Relaxed structures from a DFT study of interstitial Cu at the Σ19 (331)[1-10] symmetric tilt grain boundary in diamond-cubic Si

They can include metastable forms and reference structures, such as a clean host or a free molecule. Learned potentials proposed many of the starting structures, and made any amorphous part.

A periodic cell (CuSi156, charge +1), relaxed in r2SCAN:
157
Lattice="5.7745 8.3901 0 -5.7745 8.3901 0 0 0 32.5489" pbc="T T T"
Si -3.85 8.79 1.182
Si 0 8.791 1.182
Si 3.849 8.791 1.182
Si -1.925 7.519 1.644
Si 1.924 7.519 1.643
Si 0 15.909 1.644
Si -0.001 3.562 2.192
Si -1.925 11.952 2.192
Si 1.924 11.953 2.189
Si -3.85 10.655 2.588
Si 0 10.656 2.587
Si 3.849 10.656 2.587
Si -1.925 6.586 3.74
Si 1.924 6.586 3.739
Si -0.001 14.976 3.74
Si -0.001 5.251 3.892
Si -1.926 13.641 3.892
Si 1.924 13.641 3.89
Si -3.85 9.745 4.8
Si 0.001 9.747 4.799
Si 3.848 9.747 4.799
Si -0.003 0.039 5.171
Si -1.923 8.43 5.171
Si 1.924 8.427 5.171
Si -0.001 4.381 6.09
Si -1.925 12.772 6.09
Si 1.924 12.768 6.087
Si -1.925 3.069 6.427
Si 1.924 3.071 6.423
Si -0.002 11.46 6.427
Si -1.919 7.532 7.332
Si 1.924 7.529 7.332
Si -0.007 15.922 7.332
Si -3.85 6.208 7.598
Si 0.002 6.194 7.62
Si 3.846 6.194 7.619
Si -3.85 10.587 8.621
Si 0.003 10.586 8.627
Si 3.846 10.586 8.627
Si 0.002 0.867 8.911
Si 1.924 9.249 8.914
Si -1.929 9.257 8.911
Si 0.003 5.325 9.82
Si -1.929 13.716 9.82
Si 1.924 13.707 9.781
Si -1.924 4.018 10.148
Si -0.002 12.408 10.148
Si 1.924 4.002 10.152
Si -1.904 8.36 11.075
Si 1.924 8.355 11.074
Si 5.752 8.36 11.075
Si -3.851 6.999 11.447
Si 0.009 7.024 11.463
Si 3.839 7.024 11.463
Si -1.978 3.19 12.357
Si 1.924 3.152 12.359
Si 0.052 11.581 12.357
Si -0.079 1.844 12.507
Si -1.847 10.234 12.507
Si 1.924 10.18 12.526
Cu -3.85 8.984 12.913
Si -3.851 6.107 13.688
Si 0.005 6.12 13.672
Si 3.843 6.119 13.672
Si -1.918 4.83 14.092
Si 1.924 4.816 14.085
Si -0.008 13.22 14.092
Si -0.027 0.876 14.626
Si -1.9 9.266 14.626
Si 1.924 9.264 14.627
Si -3.85 7.954 15.132
Si 0.011 7.971 15.09
Si 3.836 7.972 15.09
Si 0.006 2.503 16.279
Si -1.926 3.83 16.286
Si 1.924 3.84 16.288
Si -1.932 10.893 16.28
Si 1.924 10.886 16.28
Si 0 12.22 16.286
Si -3.851 8.02 17.515
Si 0.002 7.986 17.468
Si 3.846 7.986 17.468
Si -0.015 0.883 17.935
Si -1.912 9.273 17.935
Si 1.924 9.262 17.933
Si -1.923 4.828 18.486
Si 1.924 4.832 18.49
Si -0.003 13.218 18.486
Si -3.85 6.123 18.881
Si -0.001 6.128 18.883
Si 3.85 6.128 18.883
Si -0.003 1.809 20.034
Si -1.922 10.199 20.034
Si 1.924 10.192 20.03
Si -1.929 3.142 20.188
Si 1.924 3.141 20.186
Si 0.003 11.532 20.188
Si -3.85 7.039 21.095
Si -0.001 7.037 21.096
Si 3.848 7.037 21.096
Si -1.925 8.356 21.465
Si 1.924 8.355 21.467
Si -0.002 16.746 21.465
Si -1.926 4.011 22.385
Si 1.924 4.011 22.384
Si 0 12.402 22.385
Si -0.001 5.321 22.72
Si -1.925 13.711 22.72
Si 1.924 13.712 22.72
Si -0.001 0.864 23.626
Si -1.925 9.254 23.626
Si 1.924 9.253 23.627
Si -3.85 10.586 23.912
Si 0 10.586 23.912
Si 3.849 10.586 23.912
Si -3.85 6.197 24.918
Si -0.001 6.195 24.918
Si 3.849 6.195 24.918
Si -1.925 7.528 25.202
Si 1.924 7.527 25.203
Si -0.001 15.918 25.202
Si -1.926 3.07 26.11
Si 1.924 3.071 26.11
Si -0.001 11.461 26.11
Si -0.001 4.381 26.446
Si -1.925 12.771 26.446
Si 1.924 12.771 26.445
Si 0 0.037 27.363
Si -1.925 8.427 27.363
Si 1.924 8.426 27.363
Si -3.85 9.745 27.734
Si 0 9.745 27.733
Si 3.849 9.745 27.733
Si -0.001 5.251 28.643
Si -1.925 13.642 28.643
Si 1.924 13.642 28.642
Si -1.925 6.587 28.797
Si 1.924 6.586 28.797
Si -0.001 14.977 28.797
Si -3.85 10.654 29.946
Si -0.001 10.654 29.946
Si 3.849 10.654 29.946
Si -0.001 3.561 30.342
Si -1.926 11.951 30.342
Si 1.924 11.952 30.341
Si -1.925 7.519 30.893
Si 1.925 7.519 30.893
Si 0 15.909 30.893
Si -3.85 8.791 31.353
Si 0 8.791 31.353
Si 3.849 8.791 31.353
Si -0.001 4.558 32.541
Si -1.925 5.891 32.543
Si 1.924 5.891 32.543
Si -1.926 12.948 32.541
Si 1.924 12.949 32.54
Si -0.001 14.282 32.543
